Relaxed structures from a DFT study of C2H2 adsorbed on Si-terminated tetragonal WSi2(112)

They can include metastable forms and reference structures, such as a clean host or a free molecule. Learned potentials proposed many of the starting structures, and made any amorphous part.

A slab (C2H2Si60W24), relaxed in rev-vdW-DF2 with the first 48 atoms held:
88
Lattice="12.8777 0 0 -3.2607 9.6582 0 0 0 25" pbc="T T F"
Si 3.079 3.092 6
Si 9.518 3.092 6
Si -0.154 6.311 6
Si 6.285 6.311 6
Si 3.051 9.531 6
Si 9.49 9.531 6
Si 5.51 2.3 6.67
Si 11.949 2.3 6.67
Si 2.276 5.519 6.67
Si 8.715 5.519 6.67
Si -0.957 8.739 6.67
Si 5.482 8.739 6.67
W 1.479 1.485 7.322
W 7.918 1.485 7.322
W 4.685 4.705 7.322
W 11.124 4.705 7.322
W 1.451 7.924 7.322
W 7.89 7.924 7.322
Si 3.887 0.671 7.973
Si 10.326 0.671 7.973
Si 0.654 3.89 7.973
Si 7.093 3.89 7.973
Si 3.86 7.109 7.973
Si 10.299 7.109 7.973
Si 3.085 3.098 8.643
Si 9.524 3.098 8.643
Si -0.148 6.317 8.643
Si 6.29 6.317 8.643
Si 3.057 9.537 8.643
Si 9.496 9.537 8.643
W 5.493 2.283 9.294
W 11.932 2.283 9.294
W 2.26 5.503 9.294
W 8.699 5.503 9.294
W -0.973 8.722 9.294
W 5.465 8.722 9.294
Si 1.462 1.468 9.946
Si 7.901 1.468 9.946
Si 4.668 4.688 9.946
Si 11.107 4.688 9.946
Si 1.435 7.907 9.946
Si 7.874 7.907 9.946
Si 3.893 0.676 10.616
Si 10.332 0.676 10.616
Si 0.66 3.896 10.616
Si 7.099 3.896 10.616
Si 3.866 7.115 10.616
Si 10.304 7.115 10.616
W 3.082 3.093 11.264
W 9.513 3.097 11.269
W -0.165 6.307 11.308
W 6.289 6.311 11.264
W 3.051 9.527 11.275
W 9.492 9.528 11.274
Si 5.511 2.296 11.88
Si 11.933 2.295 11.88
Si 2.277 5.523 11.892
Si 8.713 5.52 11.904
Si 5.484 8.732 11.877
Si -0.955 8.699 11.957
Si 1.47 1.497 12.604
Si 4.672 4.682 12.717
Si 11.093 4.697 12.723
Si 7.87 7.904 12.742
Si 7.887 1.467 12.758
Si 1.425 7.917 12.826
W 0.707 3.87 13.15
W 3.909 0.718 13.181
W 10.357 0.709 13.18
W 7.111 3.915 13.175
W 3.906 7.139 13.166
W 10.306 7.138 13.271
Si 3.061 3.065 13.879
Si 9.473 3.129 13.88
Si 0.114 6.176 13.936
Si 6.223 6.32 13.879
Si 3.018 9.518 13.894
Si 9.4 9.554 13.867
Si 5.54 2.366 14.391
Si 11.836 2.532 14.39
Si 2.501 5.429 14.428
Si 8.522 5.712 14.432
Si 5.437 8.892 14.385
Si -1.184 9.278 14.496
C -1.238 6.494 15.152
C -1.71 7.773 15.453
H -1.576 5.636 15.75
H -2.465 7.893 16.24

A slab (C2H2Si60W24), relaxed in rev-vdW-DF2 with the first 48 atoms held:
88
Lattice="12.8777 0 0 -3.2607 9.6582 0 0 0 25" pbc="T T F"
Si 3.079 3.092 6
Si 9.518 3.092 6
Si -0.154 6.311 6
Si 6.285 6.311 6
Si 3.051 9.531 6
Si 9.49 9.531 6
Si 5.51 2.3 6.67
Si 11.949 2.3 6.67
Si 2.276 5.519 6.67
Si 8.715 5.519 6.67
Si -0.957 8.739 6.67
Si 5.482 8.739 6.67
W 1.479 1.485 7.322
W 7.918 1.485 7.322
W 4.685 4.705 7.322
W 11.124 4.705 7.322
W 1.451 7.924 7.322
W 7.89 7.924 7.322
Si 3.887 0.671 7.973
Si 10.326 0.671 7.973
Si 0.654 3.89 7.973
Si 7.093 3.89 7.973
Si 3.86 7.109 7.973
Si 10.299 7.109 7.973
Si 3.085 3.098 8.643
Si 9.524 3.098 8.643
Si -0.148 6.317 8.643
Si 6.29 6.317 8.643
Si 3.057 9.537 8.643
Si 9.496 9.537 8.643
W 5.493 2.283 9.294
W 11.932 2.283 9.294
W 2.26 5.503 9.294
W 8.699 5.503 9.294
W -0.973 8.722 9.294
W 5.465 8.722 9.294
Si 1.462 1.468 9.946
Si 7.901 1.468 9.946
Si 4.668 4.688 9.946
Si 11.107 4.688 9.946
Si 1.435 7.907 9.946
Si 7.874 7.907 9.946
Si 3.893 0.676 10.616
Si 10.332 0.676 10.616
Si 0.66 3.896 10.616
Si 7.099 3.896 10.616
Si 3.866 7.115 10.616
Si 10.304 7.115 10.616
W 3.075 3.092 11.267
W 9.51 3.09 11.268
W -0.148 6.305 11.294
W 6.274 6.309 11.269
W 3.052 9.52 11.266
W 9.503 9.545 11.335
Si 5.506 2.297 11.873
Si 11.951 2.285 11.881
Si 2.272 5.508 11.879
Si 8.7 5.512 11.874
Si -0.976 8.747 11.904
Si 5.477 8.726 11.882
Si 1.493 1.49 12.683
Si 7.892 1.459 12.748
Si 11.076 4.692 12.739
Si 1.447 7.898 12.728
Si 7.846 7.896 12.726
Si 4.662 4.675 12.758
W 3.936 0.689 13.162
W 10.365 0.698 13.186
W 0.683 3.917 13.19
W 7.12 3.917 13.186
W 3.884 7.136 13.185
W 10.317 7.133 13.157
Si 3.056 3.037 13.878
Si 9.452 3.108 13.879
Si -0.173 6.266 13.909
Si 6.253 6.322 13.89
Si 3.022 9.516 13.879
Si 9.334 9.358 14.066
Si 11.789 2.549 14.346
Si 5.522 2.362 14.371
Si 2.399 5.491 14.387
Si 8.657 5.705 14.375
Si -0.728 8.589 14.447
Si 5.427 8.906 14.394
C 0.518 0.146 15.736
C -1.516 9.302 16
H -0.013 0.803 16.44
H -0.975 9.525 16.927

A slab (C2H2Si60W24), relaxed in rev-vdW-DF2 with the first 48 atoms held:
88
Lattice="12.8777 0 0 -3.2607 9.6582 0 0 0 25" pbc="T T F"
Si 3.079 3.092 6
Si 9.518 3.092 6
Si -0.154 6.311 6
Si 6.285 6.311 6
Si 3.051 9.531 6
Si 9.49 9.531 6
Si 5.51 2.3 6.67
Si 11.949 2.3 6.67
Si 2.276 5.519 6.67
Si 8.715 5.519 6.67
Si -0.957 8.739 6.67
Si 5.482 8.739 6.67
W 1.479 1.485 7.322
W 7.918 1.485 7.322
W 4.685 4.705 7.322
W 11.124 4.705 7.322
W 1.451 7.924 7.322
W 7.89 7.924 7.322
Si 3.887 0.671 7.973
Si 10.326 0.671 7.973
Si 0.654 3.89 7.973
Si 7.093 3.89 7.973
Si 3.86 7.109 7.973
Si 10.299 7.109 7.973
Si 3.085 3.098 8.643
Si 9.524 3.098 8.643
Si -0.148 6.317 8.643
Si 6.29 6.317 8.643
Si 3.057 9.537 8.643
Si 9.496 9.537 8.643
W 5.493 2.283 9.294
W 11.932 2.283 9.294
W 2.26 5.503 9.294
W 8.699 5.503 9.294
W -0.973 8.722 9.294
W 5.465 8.722 9.294
Si 1.462 1.468 9.946
Si 7.901 1.468 9.946
Si 4.668 4.688 9.946
Si 11.107 4.688 9.946
Si 1.435 7.907 9.946
Si 7.874 7.907 9.946
Si 3.893 0.676 10.616
Si 10.332 0.676 10.616
Si 0.66 3.896 10.616
Si 7.099 3.896 10.616
Si 3.866 7.115 10.616
Si 10.304 7.115 10.616
W 3.084 3.096 11.272
W 9.512 3.09 11.274
W -0.152 6.306 11.286
W 6.288 6.308 11.281
W 3.038 9.535 11.279
W 9.482 9.516 11.296
Si 5.51 2.303 11.872
Si 11.959 2.289 11.89
Si 2.266 5.513 11.878
Si 8.746 5.499 11.877
Si 5.476 8.734 11.888
Si -1 8.778 11.889
Si 7.885 1.487 12.748
Si 4.659 4.675 12.711
Si 1.466 7.888 12.664
Si 7.857 7.919 12.689
Si 11.081 4.673 12.758
Si 1.415 1.407 12.909
W 3.927 0.73 13.184
W 10.325 0.701 13.16
W 0.694 3.917 13.178
W 7.137 3.938 13.207
W 10.412 7.114 13.189
W 3.875 7.161 13.188
Si 3.064 3.073 13.882
Si 9.502 3.102 13.902
Si -0.161 6.194 13.911
Si 6.139 6.322 13.875
Si 2.999 9.54 13.889
Si 9.33 9.602 14.014
Si -0.448 8.497 14.332
Si 5.543 2.418 14.376
Si 11.904 2.44 14.411
Si 2.439 5.465 14.388
Si 8.395 5.961 14.351
Si 5.346 9.026 14.409
C 9.939 8.25 15.177
C 9.641 6.851 15.37
H -2.208 8.662 15.903
H 10.248 6.316 16.109

A slab (C2H2Si60W24), relaxed in rev-vdW-DF2 with the first 48 atoms held:
88
Lattice="12.8777 0 0 -3.2607 9.6582 0 0 0 25" pbc="T T F"
Si 3.079 3.092 6
Si 9.518 3.092 6
Si -0.154 6.311 6
Si 6.285 6.311 6
Si 3.051 9.531 6
Si 9.49 9.531 6
Si 5.51 2.3 6.67
Si 11.949 2.3 6.67
Si 2.276 5.519 6.67
Si 8.715 5.519 6.67
Si -0.957 8.739 6.67
Si 5.482 8.739 6.67
W 1.479 1.485 7.322
W 7.918 1.485 7.322
W 4.685 4.705 7.322
W 11.124 4.705 7.322
W 1.451 7.924 7.322
W 7.89 7.924 7.322
Si 3.887 0.671 7.973
Si 10.326 0.671 7.973
Si 0.654 3.89 7.973
Si 7.093 3.89 7.973
Si 3.86 7.109 7.973
Si 10.299 7.109 7.973
Si 3.085 3.098 8.643
Si 9.524 3.098 8.643
Si -0.148 6.317 8.643
Si 6.29 6.317 8.643
Si 3.057 9.537 8.643
Si 9.496 9.537 8.643
W 5.493 2.283 9.294
W 11.932 2.283 9.294
W 2.26 5.503 9.294
W 8.699 5.503 9.294
W -0.973 8.722 9.294
W 5.465 8.722 9.294
Si 1.462 1.468 9.946
Si 7.901 1.468 9.946
Si 4.668 4.688 9.946
Si 11.107 4.688 9.946
Si 1.435 7.907 9.946
Si 7.874 7.907 9.946
Si 3.893 0.676 10.616
Si 10.332 0.676 10.616
Si 0.66 3.896 10.616
Si 7.099 3.896 10.616
Si 3.866 7.115 10.616
Si 10.304 7.115 10.616
W 3.08 3.079 11.276
W 9.513 3.083 11.274
W -0.16 6.316 11.271
W 6.279 6.306 11.271
W 3.045 9.53 11.29
W 9.49 9.523 11.272
Si 5.479 2.296 11.882
Si 11.956 2.294 11.88
Si 2.268 5.527 11.88
Si 8.708 5.519 11.867
Si 5.476 8.733 11.882
Si -0.956 8.752 11.886
Si 7.938 1.455 12.706
Si 4.681 4.671 12.749
Si 1.474 1.435 12.808
Si 11.11 4.662 12.753
Si 1.421 7.893 12.796
Si 7.875 7.885 12.752
W 10.364 0.706 13.182
W 0.685 3.924 13.176
W 7.142 3.943 13.17
W 3.893 7.14 13.184
W 10.309 7.13 13.162
W 3.92 0.699 13.288
Si 3.101 3.049 13.882
Si 9.536 3.044 13.892
Si -0.153 6.238 13.873
Si 6.288 6.255 13.891
Si 3.058 9.448 13.908
Si 9.501 9.472 13.888
Si 5.927 2.146 14.338
Si -0.701 2.204 14.385
Si 2.541 5.382 14.381
Si 8.954 5.416 14.357
Si 5.754 8.611 14.382
Si -0.808 8.501 14.455
C 3.761 0.46 15.529
C -0.32 9.178 16.066
H 4.338 1.117 16.208
H -0.497 8.968 17.123
